Relaxed structures from a DFT study of the Ta-terminated rock-salt TaN(111) / MnP-type NiSi(010) junction

They can include metastable forms and reference structures, such as a clean host or a free molecule. Learned potentials proposed many of the starting structures, and made any amorphous part.

The stack (N40Ni43Si43Ta40), relaxed in r2SCAN under constraints:
166
Lattice="5.4775 0 0 0 15.4389 0 0 0 35" pbc="T T F"
N 3.526 0 6.5
N 0.788 1.544 6.5
N 3.526 3.088 6.5
N 0.788 4.632 6.5
N 3.526 6.176 6.5
N 0.788 7.719 6.5
N 3.526 9.263 6.5
N 0.788 10.807 6.5
N 3.526 12.351 6.5
N 0.788 13.895 6.5
Ta 1.716 0 7.76
Ta 4.455 1.544 7.76
Ta 1.716 3.088 7.76
Ta 4.455 4.632 7.76
Ta 1.716 6.176 7.76
Ta 4.455 7.719 7.76
Ta 1.716 9.263 7.76
Ta 4.455 10.807 7.76
Ta 1.716 12.351 7.76
Ta 4.455 13.895 7.76
N 5.384 0 9.019
N 2.645 1.544 9.019
N 5.384 3.088 9.019
N 2.645 4.632 9.019
N 5.384 6.176 9.019
N 2.645 7.719 9.019
N 5.384 9.263 9.019
N 2.645 10.807 9.019
N 5.384 12.351 9.019
N 2.645 13.895 9.019
Ta 0.92 1.546 10.336
Ta 0.911 4.614 10.329
Ta 0.918 7.707 10.322
Ta 0.916 10.833 10.332
Ta 0.913 13.87 10.336
Ta 3.313 0.01 10.41
Ta 3.307 3.078 10.406
Ta 3.327 6.182 10.395
Ta 3.318 9.266 10.396
Ta 3.313 12.356 10.408
N 4.483 1.55 11.513
N 4.469 4.595 11.513
N 4.489 7.728 11.478
N 4.473 10.831 11.502
N 4.477 13.893 11.504
N 1.477 3.071 11.794
N 1.425 6.163 11.773
N 1.459 9.268 11.76
N 1.457 12.367 11.812
N 1.459 15.42 11.795
Ta 2.579 4.663 12.827
Ta 2.577 7.691 12.8
Ta 2.575 10.812 12.825
Ta 2.594 1.511 12.86
Ta 4.991 6.175 12.935
Ta 5.019 9.271 12.941
Ta 2.606 13.892 12.89
Ta 5.058 3.066 13.013
Ta 5.028 12.368 13.004
Ta 5.032 15.427 12.963
N 0.628 7.751 14.028
N 0.707 1.55 14.107
N 0.657 4.616 14.076
N 0.659 10.791 14.085
N 0.693 13.871 14.121
N 3.17 3.133 14.198
N 3.174 9.222 14.173
N 3.091 6.189 14.269
N 3.124 12.338 14.302
N 3.157 15.419 14.321
Ta 4.192 1.598 15.306
Ta 4.15 10.736 15.339
Ta 4.133 4.686 15.399
Ta 4.13 7.693 15.372
Ta 1.444 9.206 15.429
Ta 4.236 13.876 15.367
Ta 1.467 3.125 15.498
Ta 1.216 6.196 15.475
Ta 1.311 15.432 15.529
Ta 1.371 12.25 15.579
Si 2.511 1.271 17.44
Ni 0.295 4.477 17.387
Ni 0.25 10.285 17.368
Ni 4.674 0.145 17.483
Si 0.189 2.222 17.525
Si 2.4 5.187 17.524
Si 0.427 7.952 17.498
Ni 4.148 12.206 17.455
Ni 4.335 6.349 17.613
Ni 3.663 8.864 17.632
Si 2.424 10.717 17.553
Si 0.415 13.628 17.63
Si 2.842 14.166 17.582
Ni 3.607 3.272 17.657
Ni 0.925 6.362 19.235
Si 3.076 7.262 19.248
Ni 1.593 9.002 19.247
Ni 0.991 1.208 19.395
Ni 1.612 3.826 19.395
Si 4.806 4.64 19.386
Si 4.854 9.875 19.41
Ni 0.871 11.612 19.422
Si 3.087 12.419 19.46
Ni 1.574 14.091 19.547
Si 3.101 2.153 19.611
Si 4.911 15.034 19.637
Si 0.37 7.979 20.939
Si 0.376 2.863 21.043
Si 2.103 5.466 21
Ni 4.299 6.308 20.994
Ni 3.621 8.851 21.015
Si 2.095 10.549 21.02
Si 2.169 0.27 21.108
Ni 3.638 3.785 21.145
Ni 4.283 11.398 21.127
Si 0.298 13.097 21.125
Ni 4.349 1.19 21.197
Ni 3.63 13.983 21.172
Ni 0.901 6.416 22.721
Si 3.09 7.258 22.723
Ni 1.561 8.944 22.712
Si 4.858 9.781 22.742
Ni 0.895 1.263 22.773
Si 3.037 2.14 22.801
Ni 1.573 3.855 22.754
Si 4.891 4.731 22.777
Ni 0.873 11.496 22.757
Si 3.039 12.365 22.785
Ni 1.585 14.096 22.774
Si 4.907 14.971 22.804
Si 2.13 0.281 24.436
Ni 4.312 1.157 24.436
Si 0.331 2.855 24.436
Ni 3.627 3.73 24.436
Si 2.13 5.428 24.436
Ni 4.312 6.303 24.436
Si 0.331 8.001 24.436
Ni 3.627 8.876 24.436
Si 2.13 10.574 24.436
Ni 4.312 11.449 24.436
Si 0.331 13.147 24.436
Ni 3.627 14.023 24.436
Ni 0.888 1.239 26.118
Si 3.07 2.115 26.118
Ni 1.573 3.812 26.118
Si 4.869 4.688 26.118
Ni 0.888 6.385 26.118
Si 3.07 7.261 26.118
Ni 1.573 8.959 26.118
Si 4.869 9.834 26.118
Ni 0.888 11.532 26.118
Si 3.07 12.407 26.118
Ni 1.573 14.105 26.118
Si 4.869 14.98 26.118
Si 2.13 0.281 27.8
Ni 4.312 1.157 27.8
Si 0.331 2.855 27.8
Ni 3.627 3.73 27.8
Si 2.13 5.428 27.8
Ni 4.312 6.303 27.8
Si 0.331 8.001 27.8
Ni 3.627 8.876 27.8
Si 2.13 10.574 27.8
Ni 4.312 11.449 27.8
Si 0.331 13.147 27.8
Ni 3.627 14.023 27.8

The stack (N40Ni43Si43Ta40), relaxed in r2SCAN under constraints:
166
Lattice="5.4775 0 0 0 15.4389 0 0 0 35" pbc="T T F"
N 3.526 0 6.5
N 0.788 1.544 6.5
N 3.526 3.088 6.5
N 0.788 4.632 6.5
N 3.526 6.176 6.5
N 0.788 7.719 6.5
N 3.526 9.263 6.5
N 0.788 10.807 6.5
N 3.526 12.351 6.5
N 0.788 13.895 6.5
Ta 1.716 0 7.76
Ta 4.455 1.544 7.76
Ta 1.716 3.088 7.76
Ta 4.455 4.632 7.76
Ta 1.716 6.176 7.76
Ta 4.455 7.719 7.76
Ta 1.716 9.263 7.76
Ta 4.455 10.807 7.76
Ta 1.716 12.351 7.76
Ta 4.455 13.895 7.76
N 5.384 0 9.019
N 2.645 1.544 9.019
N 5.384 3.088 9.019
N 2.645 4.632 9.019
N 5.384 6.176 9.019
N 2.645 7.719 9.019
N 5.384 9.263 9.019
N 2.645 10.807 9.019
N 5.384 12.351 9.019
N 2.645 13.895 9.019
Ta 0.904 4.597 10.337
Ta 0.922 7.669 10.322
Ta 0.92 10.852 10.321
Ta 0.917 13.88 10.35
Ta 3.31 0.011 10.425
Ta 0.917 1.546 10.35
Ta 3.295 3.09 10.421
Ta 3.319 6.18 10.4
Ta 3.342 9.274 10.385
Ta 3.313 12.347 10.391
N 4.47 1.565 11.496
N 4.46 4.595 11.522
N 4.496 7.707 11.454
N 4.478 10.861 11.506
N 4.478 13.889 11.483
N 1.45 9.242 11.72
N 1.481 0.007 11.818
N 1.465 3.05 11.831
N 1.427 6.132 11.79
N 1.519 12.378 11.811
Ta 2.576 7.683 12.793
Ta 2.585 10.744 12.777
Ta 5.028 0.02 12.924
Ta 2.614 1.522 12.929
Ta 2.566 4.63 12.869
Ta 4.979 6.169 12.942
Ta 5.009 9.253 12.89
Ta 2.647 13.93 12.909
Ta 5.024 3.058 13.026
Ta 5.082 12.402 12.99
N 0.621 7.765 14.006
N 0.643 10.758 14.023
N 0.632 4.63 14.089
N 0.703 13.907 14.077
N 0.674 1.495 14.216
N 3.194 9.224 14.17
N 3.23 12.298 14.209
N 3.139 3.11 14.295
N 3.082 6.197 14.271
N 3.349 0.017 14.363
Ta 4.178 10.737 15.346
Ta 4.086 4.702 15.438
Ta 4.093 7.713 15.397
Ta 1.443 9.213 15.423
Ta 1.469 12.203 15.419
Ta 4.345 13.811 15.429
Ta 4.244 1.649 15.46
Ta 1.193 6.236 15.458
Ta 1.575 15.247 15.517
Ta 1.386 3.173 15.554
Ni 0.221 4.653 17.418
Ni 0.264 10.368 17.358
Ni 5.358 0.094 17.456
Si 2.193 1.432 17.489
Si 0.397 8.041 17.498
Si 2.407 10.84 17.512
Si 0.657 13.345 17.532
Si 5.475 2.437 17.64
Si 2.336 5.331 17.562
Ni 3.633 8.983 17.623
Ni 4.165 12.238 17.559
Ni 3.456 3.367 17.662
Ni 4.26 6.489 17.666
Si 3.247 14.456 17.692
Ni 1.536 9.16 19.247
Ni 0.85 6.509 19.269
Si 2.994 7.416 19.263
Ni 1.526 3.97 19.418
Si 4.717 4.798 19.406
Si 4.777 10.059 19.377
Ni 0.777 11.798 19.407
Si 2.968 12.565 19.434
Ni 1.516 14.304 19.414
Ni 0.888 1.4 19.47
Si 3.027 2.287 19.612
Si 4.797 15.231 19.605
Si 0.296 8.153 20.938
Si 2.03 5.622 21.019
Ni 4.224 6.478 21.006
Ni 3.556 9.029 20.996
Si 2.017 10.714 21.012
Si 2.088 0.428 21.129
Si 0.28 3.036 21.071
Ni 4.204 11.588 21.103
Si 0.235 13.303 21.069
Ni 3.541 14.143 21.149
Ni 4.269 1.339 21.197
Ni 3.552 3.941 21.153
Ni 0.82 6.587 22.724
Si 3.009 7.435 22.72
Ni 1.482 9.119 22.71
Si 4.776 9.962 22.732
Ni 0.797 11.675 22.736
Ni 0.807 1.42 22.782
Si 2.954 2.299 22.796
Ni 1.492 4.02 22.764
Si 4.81 4.899 22.778
Si 2.966 12.534 22.775
Ni 1.498 14.256 22.765
Si 4.819 15.127 22.795
Si 2.049 0.448 24.433
Ni 4.231 1.323 24.433
Si 0.25 3.021 24.433
Ni 3.546 3.896 24.433
Si 2.049 5.594 24.433
Ni 4.231 6.469 24.433
Si 0.25 8.167 24.433
Ni 3.546 9.043 24.433
Si 2.049 10.74 24.433
Ni 4.231 11.616 24.433
Si 0.25 13.313 24.433
Ni 3.546 14.189 24.433
Ni 0.807 1.405 26.115
Si 2.989 2.281 26.115
Ni 1.492 3.979 26.115
Si 4.788 4.854 26.115
Ni 0.807 6.552 26.115
Si 2.989 7.427 26.115
Ni 1.492 9.125 26.115
Si 4.788 10 26.115
Ni 0.807 11.698 26.115
Si 2.989 12.574 26.115
Ni 1.492 14.271 26.115
Si 4.788 15.147 26.115
Si 2.049 0.448 27.797
Ni 4.231 1.323 27.797
Si 0.25 3.021 27.797
Ni 3.546 3.896 27.797
Si 2.049 5.594 27.797
Ni 4.231 6.469 27.797
Si 0.25 8.167 27.797
Ni 3.546 9.043 27.797
Si 2.049 10.74 27.797
Ni 4.231 11.616 27.797
Si 0.25 13.313 27.797
Ni 3.546 14.189 27.797

The stack (N40Ni43Si43Ta40), relaxed in r2SCAN under constraints:
166
Lattice="5.4775 0 0 0 15.4389 0 0 0 35" pbc="T T F"
N 3.526 0 6.5
N 0.788 1.544 6.5
N 3.526 3.088 6.5
N 0.788 4.632 6.5
N 3.526 6.176 6.5
N 0.788 7.719 6.5
N 3.526 9.263 6.5
N 0.788 10.807 6.5
N 3.526 12.351 6.5
N 0.788 13.895 6.5
Ta 1.716 0 7.76
Ta 4.455 1.544 7.76
Ta 1.716 3.088 7.76
Ta 4.455 4.632 7.76
Ta 1.716 6.176 7.76
Ta 4.455 7.719 7.76
Ta 1.716 9.263 7.76
Ta 4.455 10.807 7.76
Ta 1.716 12.351 7.76
Ta 4.455 13.895 7.76
N 5.384 0 9.019
N 2.645 1.544 9.019
N 5.384 3.088 9.019
N 2.645 4.632 9.019
N 5.384 6.176 9.019
N 2.645 7.719 9.019
N 5.384 9.263 9.019
N 2.645 10.807 9.019
N 5.384 12.351 9.019
N 2.645 13.895 9.019
Ta 0.921 1.536 10.35
Ta 0.915 4.619 10.324
Ta 0.916 7.721 10.321
Ta 0.913 10.834 10.338
Ta 3.299 0.01 10.415
Ta 3.307 3.083 10.393
Ta 3.335 6.177 10.389
Ta 3.307 9.264 10.393
Ta 3.296 12.353 10.416
Ta 0.911 13.872 10.354
N 4.474 1.548 11.511
N 4.467 4.598 11.502
N 4.486 7.735 11.466
N 4.468 10.822 11.487
N 4.459 13.891 11.511
N 1.496 3.072 11.789
N 1.417 6.176 11.765
N 1.47 9.284 11.766
N 1.441 12.371 11.835
N 1.462 15.402 11.814
Ta 2.583 4.684 12.809
Ta 2.576 7.7 12.795
Ta 2.596 1.499 12.871
Ta 4.993 6.185 12.919
Ta 5.008 9.274 12.933
Ta 2.578 10.831 12.864
Ta 2.606 13.885 12.947
Ta 5.065 3.076 12.988
Ta 4.998 12.346 13
Ta 5.015 15.412 12.961
N 0.617 7.734 14.033
N 0.673 1.575 14.075
N 0.651 4.648 14.06
N 0.661 10.743 14.054
N 3.193 3.149 14.167
N 3.183 9.233 14.182
N 0.65 13.917 14.165
N 3.106 6.194 14.258
N 3.089 12.364 14.396
N 3.241 15.38 14.359
Ta 4.199 1.619 15.311
Ta 1.48 3.186 15.45
Ta 4.132 4.674 15.39
Ta 4.147 7.698 15.357
Ta 1.438 9.164 15.426
Ta 4.053 10.759 15.44
Ta 1.418 0.177 15.5
Ta 1.277 6.198 15.498
Ta 1.26 12.189 15.521
Ta 4.337 13.834 15.497
Ni 4.958 0.177 17.388
Ni 0.281 4.465 17.381
Ni 0.195 10.19 17.382
Si 2.746 0.948 17.514
Si 0.329 2.226 17.523
Si 2.406 5.015 17.525
Si 0.379 7.873 17.502
Si 0.891 13.843 17.528
Ni 3.634 3.125 17.632
Ni 4.241 6.306 17.587
Ni 3.573 8.789 17.647
Si 2.366 10.682 17.566
Si 4.505 12.153 17.571
Ni 3.16 14.094 17.831
Ni 0.849 6.273 19.238
Si 3.002 7.16 19.262
Ni 1.51 8.889 19.269
Ni 0.931 1.08 19.391
Ni 1.53 3.7 19.369
Si 4.724 4.56 19.361
Si 4.79 9.73 19.438
Ni 0.751 11.525 19.395
Si 2.932 12.345 19.439
Si 4.751 14.916 19.523
Si 3.02 2.044 19.599
Ni 1.436 14.015 19.677
Si 0.294 2.728 21.024
Si 2.01 5.351 20.993
Ni 4.204 6.2 21.009
Si 0.28 7.862 20.954
Ni 3.523 8.748 21.032
Si 1.978 10.447 21.035
Si 2.075 0.217 21.145
Ni 3.555 3.679 21.116
Ni 4.158 11.296 21.094
Si 0.153 12.978 21.132
Ni 4.256 1.065 21.19
Ni 3.52 13.902 21.165
Ni 1.474 3.75 22.745
Ni 0.803 6.304 22.72
Si 2.986 7.149 22.727
Ni 1.461 8.835 22.723
Si 4.754 9.688 22.74
Ni 1.469 13.985 22.736
Ni 0.789 1.164 22.792
Si 2.945 2.04 22.792
Si 4.791 4.616 22.77
Ni 0.762 11.392 22.767
Si 2.937 12.263 22.777
Si 4.798 14.87 22.799
Si 2.029 0.176 24.435
Ni 4.21 1.052 24.435
Si 0.23 2.749 24.435
Ni 3.525 3.625 24.435
Si 2.029 5.323 24.435
Ni 4.21 6.198 24.435
Si 0.23 7.896 24.435
Ni 3.525 8.771 24.435
Si 2.029 10.469 24.435
Ni 4.21 11.344 24.435
Si 0.23 13.042 24.435
Ni 3.525 13.918 24.435
Ni 0.787 1.134 26.117
Si 2.969 2.01 26.117
Ni 1.472 3.707 26.117
Si 4.767 4.583 26.117
Ni 0.787 6.28 26.117
Si 2.969 7.156 26.117
Ni 1.472 8.854 26.117
Si 4.767 9.729 26.117
Ni 0.787 11.427 26.117
Si 2.969 12.302 26.117
Ni 1.472 14 26.117
Si 4.767 14.875 26.117
Si 2.029 0.176 27.799
Ni 4.21 1.052 27.799
Si 0.23 2.749 27.799
Ni 3.525 3.625 27.799
Si 2.029 5.323 27.799
Ni 4.21 6.198 27.799
Si 0.23 7.896 27.799
Ni 3.525 8.771 27.799
Si 2.029 10.469 27.799
Ni 4.21 11.344 27.799
Si 0.23 13.042 27.799
Ni 3.525 13.918 27.799

The stack (N40Ni44Si44Ta40), relaxed in r2SCAN under constraints:
168
Lattice="5.4775 0 0 0 15.4389 0 0 0 35" pbc="T T F"
N 3.526 0 6.5
N 0.788 1.544 6.5
N 3.526 3.088 6.5
N 0.788 4.632 6.5
N 3.526 6.176 6.5
N 0.788 7.719 6.5
N 3.526 9.263 6.5
N 0.788 10.807 6.5
N 3.526 12.351 6.5
N 0.788 13.895 6.5
Ta 1.716 0 7.76
Ta 4.455 1.544 7.76
Ta 1.716 3.088 7.76
Ta 4.455 4.632 7.76
Ta 1.716 6.176 7.76
Ta 4.455 7.719 7.76
Ta 1.716 9.263 7.76
Ta 4.455 10.807 7.76
Ta 1.716 12.351 7.76
Ta 4.455 13.895 7.76
N 5.384 0 9.019
N 2.645 1.544 9.019
N 5.384 3.088 9.019
N 2.645 4.632 9.019
N 5.384 6.176 9.019
N 2.645 7.719 9.019
N 5.384 9.263 9.019
N 2.645 10.807 9.019
N 5.384 12.351 9.019
N 2.645 13.895 9.019
Ta 0.908 1.521 10.344
Ta 0.916 4.594 10.34
Ta 0.921 7.706 10.318
Ta 0.924 10.815 10.348
Ta 0.914 13.913 10.345
Ta 3.287 0.003 10.412
Ta 3.3 3.094 10.4
Ta 3.337 6.182 10.397
Ta 3.32 9.266 10.388
Ta 3.302 12.358 10.414
N 4.459 1.542 11.487
N 4.49 4.617 11.49
N 4.478 7.735 11.5
N 4.491 10.817 11.481
N 4.454 13.906 11.502
N 1.453 3.025 11.805
N 1.443 6.14 11.758
N 1.477 9.249 11.77
N 1.445 12.394 11.805
N 1.425 15.43 11.83
Ta 2.559 4.599 12.819
Ta 2.584 7.659 12.782
Ta 2.568 10.817 12.822
Ta 2.597 1.5 12.913
Ta 5.028 6.176 12.949
Ta 5.067 9.285 12.938
Ta 5.019 12.378 12.949
Ta 2.577 13.909 12.917
Ta 4.947 0.014 12.978
Ta 5.012 3.058 12.963
N 0.677 4.649 14.027
N 0.711 10.826 14.048
N 0.63 1.527 14.114
N 0.671 7.679 14.066
N 3.157 9.178 14.143
N 3.124 6.196 14.213
N 0.613 13.898 14.178
N 3.152 3.039 14.286
N 3.192 12.399 14.297
N 3.111 15.384 14.394
Ta 4.233 4.642 15.238
Ta 4.264 10.739 15.172
Ta 1.325 3.106 15.438
Ta 4.131 7.728 15.411
Ta 1.402 9.212 15.427
Ta 1.403 6.117 15.549
Ta 1.419 12.31 15.49
Ta 1.236 0.05 15.588
Ta 3.874 1.514 15.609
Ta 4.192 13.836 15.633
Si 3.854 6.068 17.373
Ni 3.268 9.959 17.411
Si 4.892 11.949 17.395
Ni 3.321 3.836 17.527
Si 0.268 4.453 17.545
Ni 0.189 7.479 17.478
Si 2.401 7.931 17.521
Ni 5.45 2.226 17.567
Si 5.462 9.648 17.561
Ni 2.82 15.207 17.582
Si 4.975 0.076 17.683
Si 2.177 1.905 17.682
Si 2.858 12.99 17.724
Ni 0.758 13.762 17.8
Ni 1.438 11.325 18.073
Ni 1.787 5.896 18.297
Ni 3.754 1.142 19.497
Ni 4.35 8.782 19.473
Ni 3.639 11.504 19.457
Ni 4.323 14.018 19.529
Si 2.187 9.724 19.569
Si 0.483 1.987 19.737
Ni 4.513 3.684 19.692
Si 2.344 4.361 19.731
Ni 3.75 6.208 19.737
Si 0.378 7.087 19.717
Si 2.146 14.823 19.67
Si 0.324 12.301 19.751
Si 4.915 0.135 21.226
Si 3.171 7.879 21.227
Ni 0.978 8.753 21.249
Si 4.858 10.386 21.159
Si 3.143 12.994 21.232
Ni 1.683 0.95 21.309
Si 3.238 2.627 21.284
Si 5.012 5.239 21.314
Ni 1.694 6.146 21.3
Ni 1.635 11.304 21.31
Ni 0.941 13.87 21.337
Ni 1.036 3.534 21.363
Si 0.435 7.124 22.948
Ni 3.712 11.382 22.943
Ni 4.39 13.952 22.944
Ni 3.721 1.071 22.975
Si 0.422 1.923 22.981
Ni 4.432 3.643 22.991
Si 2.266 4.54 22.986
Ni 3.74 6.248 22.954
Ni 4.398 8.824 22.951
Si 2.221 9.674 22.953
Si 0.39 12.232 22.979
Si 2.231 14.811 22.994
Si 4.964 0.121 24.642
Ni 1.669 0.996 24.642
Si 3.166 2.694 24.642
Ni 0.984 3.569 24.642
Si 4.964 5.267 24.642
Ni 1.669 6.142 24.642
Si 3.166 7.84 24.642
Ni 0.984 8.716 24.642
Si 4.964 10.413 24.642
Ni 1.669 11.289 24.642
Si 3.166 12.986 24.642
Ni 0.984 13.862 24.642
Ni 3.722 1.078 26.324
Si 0.427 1.954 26.324
Ni 4.407 3.652 26.324
Si 2.225 4.527 26.324
Ni 3.722 6.225 26.324
Si 0.427 7.1 26.324
Ni 4.407 8.798 26.324
Si 2.225 9.673 26.324
Ni 3.722 11.371 26.324
Si 0.427 12.247 26.324
Ni 4.407 13.944 26.324
Si 2.225 14.82 26.324
Si 4.964 0.121 28.006
Ni 1.669 0.996 28.006
Si 3.166 2.694 28.006
Ni 0.984 3.569 28.006
Si 4.964 5.267 28.006
Ni 1.669 6.142 28.006
Si 3.166 7.84 28.006
Ni 0.984 8.716 28.006
Si 4.964 10.413 28.006
Ni 1.669 11.289 28.006
Si 3.166 12.986 28.006
Ni 0.984 13.862 28.006

The stack (N40Ni42Si42Ta40), relaxed in r2SCAN under constraints:
164
Lattice="5.4775 0 0 0 15.4389 0 0 0 35" pbc="T T F"
N 3.526 0 6.5
N 0.788 1.544 6.5
N 3.526 3.088 6.5
N 0.788 4.632 6.5
N 3.526 6.176 6.5
N 0.788 7.719 6.5
N 3.526 9.263 6.5
N 0.788 10.807 6.5
N 3.526 12.351 6.5
N 0.788 13.895 6.5
Ta 1.716 0 7.76
Ta 4.455 1.544 7.76
Ta 1.716 3.088 7.76
Ta 4.455 4.632 7.76
Ta 1.716 6.176 7.76
Ta 4.455 7.719 7.76
Ta 1.716 9.263 7.76
Ta 4.455 10.807 7.76
Ta 1.716 12.351 7.76
Ta 4.455 13.895 7.76
N 5.384 0 9.019
N 2.645 1.544 9.019
N 5.384 3.088 9.019
N 2.645 4.632 9.019
N 5.384 6.176 9.019
N 2.645 7.719 9.019
N 5.384 9.263 9.019
N 2.645 10.807 9.019
N 5.384 12.351 9.019
N 2.645 13.895 9.019
Ta 0.919 1.493 10.342
Ta 0.919 4.651 10.324
Ta 0.915 7.713 10.334
Ta 0.921 10.816 10.349
Ta 0.902 13.87 10.347
Ta 3.296 0.007 10.413
Ta 3.319 3.092 10.396
Ta 3.312 6.173 10.384
Ta 3.306 9.268 10.41
Ta 3.288 12.355 10.413
N 4.474 1.53 11.499
N 4.475 4.654 11.478
N 4.47 7.722 11.481
N 4.479 10.83 11.453
N 4.451 13.88 11.508
N 1.458 3.065 11.756
N 1.477 6.193 11.799
N 1.484 9.271 11.801
N 1.467 12.338 11.83
N 1.433 15.377 11.823
Ta 2.565 1.493 12.829
Ta 2.592 4.608 12.799
Ta 5.02 3.097 12.925
Ta 5.047 6.192 12.946
Ta 2.613 7.72 12.879
Ta 5.016 9.303 12.905
Ta 2.618 10.797 12.901
Ta 2.595 13.872 12.934
Ta 5.005 12.336 12.97
Ta 4.99 15.412 12.971
N 0.61 1.605 14.047
N 0.633 4.611 14.045
N 0.636 7.749 14.055
N 0.676 10.765 14.128
N 3.167 3.061 14.178
N 0.622 13.848 14.153
N 3.163 6.115 14.25
N 3.365 9.311 14.299
N 3.206 12.349 14.345
N 3.081 15.417 14.33
Ta 4.197 4.591 15.326
Ta 4.122 1.535 15.374
Ta 1.457 3.112 15.445
Ta 4.233 7.621 15.356
Ta 1.571 9.101 15.406
Ta 1.15 0.072 15.479
Ta 1.341 6.106 15.48
Ta 1.347 12.306 15.539
Ta 4.146 13.937 15.529
Ta 4.14 10.887 15.574
Ni 0.236 9.896 17.33
Si 0.357 2.036 17.475
Ni 3.676 2.951 17.525
Si 2.342 4.756 17.451
Ni 4.421 5.865 17.527
Si 0.442 7.574 17.486
Ni 4.391 0.327 17.627
Ni 3.6 8.487 17.634
Si 2.428 10.452 17.582
Ni 3.298 12.622 17.62
Si 2.348 14.708 17.559
Si 0.038 12.231 17.693
Ni 0.946 0.443 19.126
Si 3.075 1.387 19.136
Ni 1.606 3.145 19.091
Si 4.935 4.083 19.076
Ni 0.991 5.82 19.096
Si 4.754 14.121 19.141
Si 3.125 6.721 19.167
Ni 1.601 8.416 19.265
Ni 1.486 13.389 19.307
Si 4.851 9.272 19.395
Ni 0.92 10.906 19.484
Si 3.034 11.753 19.623
Ni 4.327 0.487 20.848
Si 0.388 2.171 20.792
Ni 3.681 3.074 20.797
Si 2.151 4.763 20.794
Ni 4.347 5.642 20.836
Si 0.382 7.334 20.872
Si 2.116 15.081 20.887
Ni 3.657 8.175 20.988
Si 2.174 9.87 21.049
Si 0.303 12.512 21.024
Ni 3.624 13.419 21.047
Ni 4.342 10.768 21.117
Si 3.123 1.478 22.55
Ni 1.588 3.156 22.541
Si 4.878 4.015 22.541
Ni 0.931 5.699 22.546
Ni 0.926 0.623 22.574
Si 3.113 6.539 22.583
Ni 1.614 8.247 22.62
Si 4.932 9.118 22.648
Ni 1.593 13.496 22.636
Si 4.915 14.384 22.635
Ni 0.892 10.87 22.662
Si 3.033 11.766 22.679
Ni 4.338 0.496 24.281
Si 0.357 2.194 24.281
Ni 3.653 3.07 24.281
Si 2.156 4.767 24.281
Ni 4.338 5.643 24.281
Si 0.357 7.34 24.281
Ni 3.653 8.216 24.281
Si 2.156 9.913 24.281
Ni 4.338 10.789 24.281
Si 0.357 12.487 24.281
Ni 3.653 13.362 24.281
Si 2.156 15.06 24.281
Ni 0.914 0.579 25.963
Si 3.096 1.454 25.963
Ni 1.599 3.152 25.963
Si 4.895 4.027 25.963
Ni 0.914 5.725 25.963
Si 3.096 6.601 25.963
Ni 1.599 8.298 25.963
Si 4.895 9.174 25.963
Ni 0.914 10.871 25.963
Si 3.096 11.747 25.963
Ni 1.599 13.444 25.963
Si 4.895 14.32 25.963
Ni 4.338 0.496 27.645
Si 0.357 2.194 27.645
Ni 3.653 3.07 27.645
Si 2.156 4.767 27.645
Ni 4.338 5.643 27.645
Si 0.357 7.34 27.645
Ni 3.653 8.216 27.645
Si 2.156 9.913 27.645
Ni 4.338 10.789 27.645
Si 0.357 12.487 27.645
Ni 3.653 13.362 27.645
Si 2.156 15.06 27.645
